Relaxed structures: R-3m Sr2NBr(10-14) on Fd-3m Ge(110)

2 cells of Sr2NBr(10-14) on 3 of Ge(110), with [1-210] along [1-10]; the film is strained by +2.0% and −1.1% in the plane and +0.0% along its normal. The learned potential PET-MAD placed the film on the substrate, for up to three pairs of terminations. DFT then relaxed up to 6 Å on each side of the interface, with the rest of the substrate held and the rest of the film rigid, and the same atoms of each slab alone.

The interface (14 Br, 66 Ge, 6 H, 14 N and 28 Sr atoms), relaxed in r2SCAN+rVV10:
128
Lattice="4.0008 0 0 0 16.974 0 0 0 56" pbc="T T F"
H 0.011 1.942 7.259
H 2.002 5.136 7.256
H 0.011 7.6 7.259
H 2.002 10.793 7.256
H 0.011 13.258 7.259
H 2.002 16.451 7.256
Ge 0.004 2.852 8.501
Ge 2.004 4.229 8.501
Ge 0.004 8.509 8.501
Ge 2.004 9.887 8.501
Ge 0.004 14.168 8.501
Ge 2.004 15.545 8.501
Ge 2.004 0.001 10.473
Ge 0.004 1.418 10.472
Ge 2.004 5.659 10.473
Ge 0.004 7.076 10.472
Ge 2.004 11.317 10.473
Ge 0.004 12.734 10.472
Ge 0.002 2.829 12.475
Ge 2.003 4.246 12.475
Ge 0.002 8.487 12.475
Ge 2.003 9.904 12.475
Ge 0.002 14.145 12.475
Ge 2.003 15.562 12.475
Ge 2 0 14.476
Ge 0 1.415 14.476
Ge 2 5.658 14.476
Ge 0 7.072 14.476
Ge 2 11.316 14.476
Ge 0 12.73 14.476
Ge 0 2.829 16.476
Ge 2 4.244 16.476
Ge 0 8.487 16.476
Ge 2 9.902 16.476
Ge 0 14.145 16.476
Ge 2 15.559 16.476
Ge 2 0 18.477
Ge 0 1.415 18.477
Ge 2 5.658 18.477
Ge 0 7.072 18.477
Ge 2 11.316 18.477
Ge 0 12.73 18.477
Ge 0 2.829 20.477
Ge 2 4.244 20.477
Ge 0 8.487 20.477
Ge 2 9.902 20.477
Ge 0 14.145 20.477
Ge 2 15.559 20.477
Ge 2 0 22.477
Ge 0 1.415 22.477
Ge 2 5.658 22.477
Ge 0 7.072 22.477
Ge 2 11.316 22.477
Ge 0 12.73 22.477
Ge 0 2.918 24.405
Ge 2 15.493 24.415
Ge 2.001 4.327 24.546
Ge 4 8.489 24.478
Ge 4 14.083 24.486
Ge 2 9.935 24.615
Ge 2 0.041 26.267
Ge 4 1.429 26.31
Ge 0.002 6.92 26.377
Ge 3.999 12.867 26.638
Ge 1.999 11.366 26.742
Ge 2.002 5.456 26.776
Ge 0.001 8.581 28.144
Ge 4 2.661 28.422
Ge 2 15.833 28.357
Ge 4 14.289 28.654
Ge 2.002 9.751 28.969
Ge 2 1.419 29.458
N 2.002 10.036 30.894
Sr 0.001 11.875 30.957
Sr 4 16.511 30.971
Sr 0.002 8.192 31.051
Br 2.001 5.733 31.232
N 2 1.409 31.369
Sr 0 3.21 31.454
Br 2 14.183 31.606
Sr 2.001 10.179 33.714
Sr 2.001 1.549 33.869
N 0 3.27 34.1
Br 0 7.594 34.11
N 0.001 11.705 34.123
Br 0 16.049 34.162
Sr 2.001 4.984 34.357
Sr 2.001 13.455 34.431
Sr 0.001 3.318 36.727
Sr 0.001 11.805 36.727
Br 2 0.783 36.99
N 2.001 5.026 36.99
Br 2 9.27 36.99
N 2.001 13.513 36.99
Sr 4 6.733 37.248
Sr 4 15.22 37.248
Sr 2.001 5.094 39.613
Sr 2.001 13.581 39.613
Br 0 2.559 39.875
N 0 6.802 39.875
Br 0 11.046 39.875
N 0 15.289 39.875
Sr 2 0.022 40.133
Sr 2 8.509 40.133
Sr 0.001 6.87 42.499
Sr 0.001 15.357 42.499
N 2.001 0.09 42.761
Br 2 4.335 42.761
N 2.001 8.577 42.761
Br 2 12.822 42.761
Sr 4 1.797 43.019
Sr 4 10.284 43.019
Sr 2.002 0.163 45.41
Sr 2.002 8.65 45.41
N 3.996 1.854 45.635
Br 3.995 6.144 45.644
N 3.996 10.341 45.635
Br 3.995 14.631 45.644
Sr 1.99 3.596 45.829
Sr 1.99 12.083 45.829
Sr 3.994 2.009 48.244
Sr 3.994 10.496 48.244
N 1.992 3.788 48.295
N 1.992 12.275 48.295
Sr 3.994 5.314 48.7
Br 1.993 7.96 48.726
Sr 3.994 13.801 48.7
Br 1.993 16.447 48.726

The strained slab of R-3m Sr2NBr(10-14) alone (14 Br, 14 N and 28 Sr atoms), relaxed in r2SCAN+rVV10:
56
Lattice="4.0008 0 0 0 16.974 0 0 0 30.72" pbc="T T F"
Br 2.001 5.658 6.496
Br 2.001 14.145 6.496
Sr 0.004 8.299 6.558
Sr 0.004 16.786 6.558
N 2.002 1.348 6.965
Sr 0.002 3.119 7.006
N 2.002 9.835 6.965
Sr 0.002 11.606 7.006
Sr 2.003 1.527 9.417
Sr 2.003 10.014 9.417
N 0.002 3.277 9.597
Br 0.002 7.467 9.578
N 0.002 11.764 9.597
Br 0.002 15.954 9.578
Sr 2.002 4.965 9.828
Sr 2.002 13.452 9.828
Sr 0.002 3.323 12.213
Sr 0.002 11.81 12.213
Br 2.002 0.788 12.475
N 2.002 5.031 12.475
Br 2.002 9.275 12.475
N 2.002 13.518 12.475
Sr 0.001 6.738 12.733
Sr 0.001 15.225 12.733
Sr 2.003 5.099 15.098
Sr 2.003 13.586 15.098
Br 0.001 2.564 15.361
N 0.002 6.806 15.361
Br 0.001 11.051 15.361
N 0.002 15.293 15.361
Sr 2.001 0.026 15.619
Sr 2.001 8.513 15.619
Sr 0.002 6.874 17.984
Sr 0.002 15.361 17.984
N 2.002 0.095 18.246
Br 2.002 4.339 18.246
N 2.002 8.582 18.246
Br 2.002 12.826 18.246
Sr 0.001 1.802 18.504
Sr 0.001 10.289 18.504
Sr 2.003 0.168 20.896
Sr 2.003 8.655 20.896
N 3.997 1.859 21.121
Br 3.997 6.149 21.129
N 3.997 10.346 21.121
Br 3.997 14.636 21.129
Sr 1.992 3.601 21.314
Sr 1.992 12.088 21.314
Sr 3.995 2.014 23.73
Sr 3.995 10.501 23.73
N 1.994 3.793 23.78
N 1.994 12.28 23.78
Sr 3.996 5.319 24.185
Br 1.994 7.965 24.211
Sr 3.996 13.806 24.185
Br 1.994 16.452 24.211
